Relaxed surfaces of Ni2HfGe (Cmcm)

Miller indices refer to the conventional cell with roughly a = 3.6 Å, b = 9.7 Å, c = 6.5 Å. A slab's termination, or an adsorbate's site, needn't be the most stable one. Unless it was free, the lattice is the bulk crystal's, which may come from another functional.

A (112) slab (8 Ge, 8 Hf and 16 Ni atoms), relaxed in RPBE:
32
Lattice="5.1956 0 0 -2.6045 9.5309 0 0 0 23.2761" pbc="T T F"
Ge 1.05 0.073 7.31
Ni 2.617 1.847 7.831
Ge 1.379 3.824 8.2
Hf -1.206 4.64 8.158
Ni -1.117 7.333 8.167
Hf 1.052 8.989 8.318
Ni 1.162 6.166 8.399
Ni -0.086 1.911 8.525
Ni -1.168 9.388 9.809
Ge 2.57 7.417 9.986
Hf 2.672 2.254 10.339
Ni -0.019 3.889 10.343
Ni 2.722 4.976 10.353
Hf -0.074 6.662 10.676
Ge 0.066 1.542 10.964
Ni 1.134 9.166 10.979
Ge 1.243 4.796 12.312
Ni 2.766 6.703 12.297
Hf -1.222 9.207 12.6
Ni 3.783 1.362 12.923
Ni 1.329 2.449 12.933
Hf 3.833 4.084 12.937
Ge 1.33 8.451 13.29
Ni -0.127 6.481 13.467
Ni 1.395 4.427 14.751
Ni 0.147 0.172 14.877
Hf 2.848 6.88 14.958
Hf 2.516 1.697 15.118
Ge -0.07 2.514 15.076
Ni -0.179 8.536 15.11
Ni 3.888 4.49 15.445
Ge 0.259 6.265 15.966

A (112) slab with CO added as an adsorbate (1 C, 8 Ge, 8 Hf, 16 Ni and 1 O atoms), relaxed in RPBE with the first 18 atoms held:
34
Lattice="5.1956 0 0 2.5911 9.5309 0 0 0 23.2761" pbc="T T F"
Ge 1.05 0.073 6.06
Ni 2.617 1.847 6.581
Hf 3.989 4.64 6.908
Ni 4.079 7.333 6.917
Ge 1.379 3.824 6.95
Ni 6.358 6.166 7.149
Hf 6.248 8.989 7.068
Ni 5.11 1.911 7.275
Ni 4.028 9.388 8.559
Ge 2.57 7.417 8.736
Hf 2.672 2.254 9.089
Ni 5.176 3.889 9.093
Ni 2.722 4.976 9.103
Hf 5.122 6.662 9.426
Ge 5.261 1.542 9.714
Ni 6.33 9.166 9.729
Ni 2.766 6.703 11.047
Ge 6.439 4.796 11.062
Hf 3.96 9.17 11.318
Ni 3.775 1.357 11.597
Ni 1.373 2.432 11.626
Hf 3.839 4.07 11.696
Ni 5.098 6.526 12.185
Ge 6.519 8.518 12.179
Ni 1.325 4.251 13.494
Hf 2.727 6.61 13.638
Ge 5.114 2.314 13.672
Hf 2.539 1.54 13.82
Ni 2.764 9.503 13.921
Ni 4.968 8.281 14.052
Ni 3.76 4.196 14.243
Ge 5.318 5.956 14.662
C 3.978 9.106 15.381
O 3.845 9.276 16.553

A (112) slab with CO added as an adsorbate (1 C, 8 Ge, 8 Hf, 16 Ni and 1 O atoms), relaxed in RPBE with the first 18 atoms held:
34
Lattice="5.1956 0 0 2.5911 9.5309 0 0 0 23.2761" pbc="T T F"
Ge 1.05 0.073 6.06
Ni 2.617 1.847 6.581
Hf 3.989 4.64 6.908
Ni 4.079 7.333 6.917
Ge 1.379 3.824 6.95
Ni 6.358 6.166 7.149
Hf 6.248 8.989 7.068
Ni 5.11 1.911 7.275
Ni 4.028 9.388 8.559
Ge 2.57 7.417 8.736
Hf 2.672 2.254 9.089
Ni 5.176 3.889 9.093
Ni 2.722 4.976 9.103
Hf 5.122 6.662 9.426
Ge 5.261 1.542 9.714
Ni 6.33 9.166 9.729
Ni 2.766 6.703 11.047
Ge 6.439 4.796 11.062
Hf 3.971 9.196 11.341
Ni 1.395 2.448 11.616
Hf 3.834 4.077 11.64
Ni 3.78 1.33 11.654
Ge 6.522 8.468 12.134
Ni 5.089 6.478 12.204
Ni 1.343 4.298 13.499
Ge 5.094 2.346 13.556
Hf 2.756 6.633 13.65
Ni 0.17 0.01 13.867
Hf 2.521 1.811 13.991
Ni 4.948 8.305 13.982
Ni 3.839 4.284 14.199
Ge 5.358 6.038 14.722
C 4.142 9.484 15.13
O 1.974 0.752 15.995

A (112) slab (8 Ge, 8 Hf and 16 Ni atoms), relaxed in RPBE with the first 18 atoms held:
32
Lattice="5.1956 0 0 2.5911 9.5309 0 0 0 23.2761" pbc="T T F"
Ge 1.05 0.073 6.06
Ni 2.617 1.847 6.581
Hf 3.989 4.64 6.908
Ni 4.079 7.333 6.917
Ge 1.379 3.824 6.95
Ni 6.358 6.166 7.149
Hf 6.248 8.989 7.068
Ni 5.11 1.911 7.275
Ni 4.028 9.388 8.559
Ge 2.57 7.417 8.736
Hf 2.672 2.254 9.089
Ni 5.176 3.889 9.093
Ni 2.722 4.976 9.103
Hf 5.122 6.662 9.426
Ge 5.261 1.542 9.714
Ni 6.33 9.166 9.729
Ni 2.766 6.703 11.047
Ge 6.439 4.796 11.062
Hf 3.974 9.205 11.349
Ni 3.784 1.361 11.674
Ni 1.332 2.449 11.681
Hf 3.832 4.081 11.685
Ge 6.525 8.449 12.04
Ni 5.068 6.477 12.217
Ni 1.394 4.427 13.502
Ni 0.151 0.168 13.629
Hf 2.849 6.878 13.708
Ge 5.128 2.511 13.825
Hf 2.516 1.692 13.869
Ni 5.02 8.53 13.861
Ni 3.892 4.489 14.193
Ge 5.455 6.264 14.717

A (112) slab (10 Ge, 10 Hf and 20 Ni atoms), relaxed in r2SCAN:
40
Lattice="5.1027 0 0 -2.527 9.3742 0 0 0 25.4853" pbc="T T F"
Ge 1.001 0.024 7.351
Ni 2.552 1.751 7.809
Hf -1.21 4.513 8.133
Ge 1.331 3.683 8.183
Ni -1.113 7.165 8.156
Hf 1.026 8.77 8.287
Ni 1.108 5.969 8.403
Ni -0.098 1.809 8.554
Ni -1.157 9.138 9.819
Ge 2.488 7.212 9.914
Hf 2.627 2.137 10.257
Ni -0.03 3.778 10.294
Ni 2.651 4.834 10.301
Hf -0.111 6.521 10.624
Ge 0.065 1.455 10.925
Ni 1.144 8.941 10.928
Ge 1.2 4.693 12.218
Ni 2.658 6.589 12.182
Hf -1.208 9.028 12.627
Ni 1.376 2.365 12.716
Ni 3.678 1.256 12.77
Hf 3.735 3.967 12.858
Ni -0.131 6.406 13.303
Ge 1.327 8.302 13.267
Ge -0.113 2.166 14.561
Ni 1.383 4.054 14.557
Hf 2.638 6.474 14.862
Hf 2.427 1.484 15.228
Ni -0.124 8.161 15.184
Ni 2.557 9.217 15.191
Ge 0.039 5.783 15.571
Ni 3.684 3.857 15.666
Ni 0.049 1.812 16.931
Ni 1.419 7.026 17.083
Hf 1.501 4.225 17.198
Ni -1.462 5.83 17.33
Ge 1.196 9.313 17.302
Hf -1.365 8.482 17.352
Ni 2.502 1.87 17.676
Ge 4.053 3.597 18.134

A (131) slab (10 Ge, 10 Hf and 20 Ni atoms), relaxed in r2SCAN:
40
Lattice="7.2334 0 0 2.7254 6.9032 0 0 0 25.4618" pbc="T T F"
Ni 5.574 1.164 7.862
Ge 4.563 5.817 7.854
Ge 3.478 2.148 8.005
Hf 7.912 2.318 8.232
Ni 5.456 3.61 8.448
Ni 2.805 4.323 8.357
Hf 7.23 5.716 8.55
Ni 2.78 6.78 9.007
Ni 2.76 0.396 9.649
Hf 5.218 1.572 10.29
Ni 7.146 3.631 10.334
Ge 9.11 4.995 10.343
Ni 2.795 2.763 10.526
Hf 4.603 4.906 10.63
Ge 0.803 1.394 10.706
Ni 7.109 5.989 11.234
Ni 2.749 6.454 12.018
Hf 2.58 0.708 12.579
Ni 4.374 2.788 12.557
Ge 6.345 4.117 12.563
Ge 5.293 0.582 12.899
Ni 7.265 1.912 12.905
Hf 1.825 3.992 12.883
Ni 4.381 5.149 13.444
Ni 7.255 5.614 14.228
Ge 3.602 3.306 14.756
Hf 9.761 6.697 14.832
Ni 1.61 1.936 14.936
Ni 4.492 1.069 15.128
Ge 5.254 6.608 15.118
Hf 6.42 3.128 15.172
Ni 8.878 4.304 15.812
Ni 4.351 4.823 16.454
Hf 7.134 5.887 16.911
Ni 6.183 1.09 17.014
Ni 1.6 0.377 17.105
Hf 3.726 2.382 17.23
Ge 8.16 2.552 17.457
Ni 6.065 3.536 17.6
Ge 2.567 5.786 17.608

A (010) slab (12 Ge, 12 Hf and 24 Ni atoms), relaxed in r2SCAN:
48
Lattice="6.476 0 0 0 7.2506 0 0 0 28.8736" pbc="T T F"
Ge 2.225 3.618 7.594
Ge 1.004 7.244 7.594
Ni 2.846 1.444 8.473
Ni 0.383 2.167 8.473
Ni 0.383 5.069 8.473
Ni 2.846 5.793 8.473
Hf 4.7 3.618 9.055
Hf 5.005 7.244 9.055
Hf 1.539 3.618 10.247
Hf 1.69 7.244 10.247
Ni 3.607 1.835 10.87
Ni 6.098 1.776 10.87
Ni 3.607 5.402 10.87
Ni 6.098 5.46 10.87
Ge 4.882 3.618 11.78
Ge 4.823 7.244 11.78
Ge 1.614 1.806 12.265
Ge 1.614 5.431 12.265
Ni 0.355 3.618 13.174
Ni 2.891 3.618 13.18
Ni 0.338 7.244 13.18
Ni 2.873 7.244 13.174
Hf 4.852 1.806 13.851
Hf 4.852 5.431 13.851
Hf 1.614 1.806 14.97
Hf 1.614 5.431 14.97
Ni 3.576 3.618 15.641
Ni 6.112 3.618 15.647
Ni 3.593 7.244 15.647
Ni 6.129 7.244 15.641
Ge 4.852 1.806 16.556
Ge 4.852 5.431 16.556
Ge 1.585 3.618 17.042
Ge 1.644 7.244 17.042
Ni 0.369 1.776 17.951
Ni 2.86 1.835 17.951
Ni 2.86 5.402 17.951
Ni 0.369 5.46 17.951
Hf 4.928 3.618 18.574
Hf 4.777 7.244 18.574
Hf 1.767 3.618 19.766
Hf 1.462 7.244 19.766
Ni 3.621 1.444 20.349
Ni 6.084 2.167 20.349
Ni 6.084 5.069 20.349
Ni 3.621 5.793 20.349
Ge 4.242 3.618 21.227
Ge 5.463 7.244 21.227

A (130) slab (10 Ge, 10 Hf and 20 Ni atoms), relaxed in r2SCAN:
40
Lattice="6.476 0 0 0 7.2334 0 0 0 26.0853" pbc="T T F"
Ge 1.619 2.646 7.365
Hf 1.619 0.019 8.042
Ni 0.421 4.548 8.2
Ni 2.817 4.548 8.2
Ni 3.561 1.712 8.594
Ni 6.153 1.712 8.594
Ge 4.857 3.71 8.646
Hf 4.857 6.534 8.789
Ge 1.619 5.393 9.965
Hf 1.619 2.653 10.24
Ni 0.363 0.131 10.438
Ni 2.875 0.131 10.438
Ni 3.621 4.449 10.825
Ni 6.093 4.449 10.825
Hf 4.857 2.022 10.979
Ge 4.857 6.458 11.456
Ge 1.619 0.902 12.333
Ni 0.345 2.88 12.744
Ni 2.893 2.88 12.744
Hf 1.619 5.418 12.669
Ni 3.583 7.182 13.341
Ni 6.131 7.182 13.341
Hf 4.857 4.644 13.417
Ge 4.857 1.926 13.752
Ge 1.619 3.604 14.629
Hf 1.619 0.806 15.106
Ni 0.383 5.613 15.261
Ni 2.855 5.613 15.261
Ni 3.601 2.698 15.647
Ni 6.113 2.698 15.647
Hf 4.857 0.176 15.845
Ge 4.857 4.669 16.12
Hf 1.619 3.527 17.296
Ge 1.619 6.352 17.44
Ni 0.323 1.116 17.491
Ni 2.915 1.116 17.491
Ni 3.659 5.514 17.886
Ni 6.055 5.514 17.886
Hf 4.857 2.81 18.043
Ge 4.857 0.182 18.72
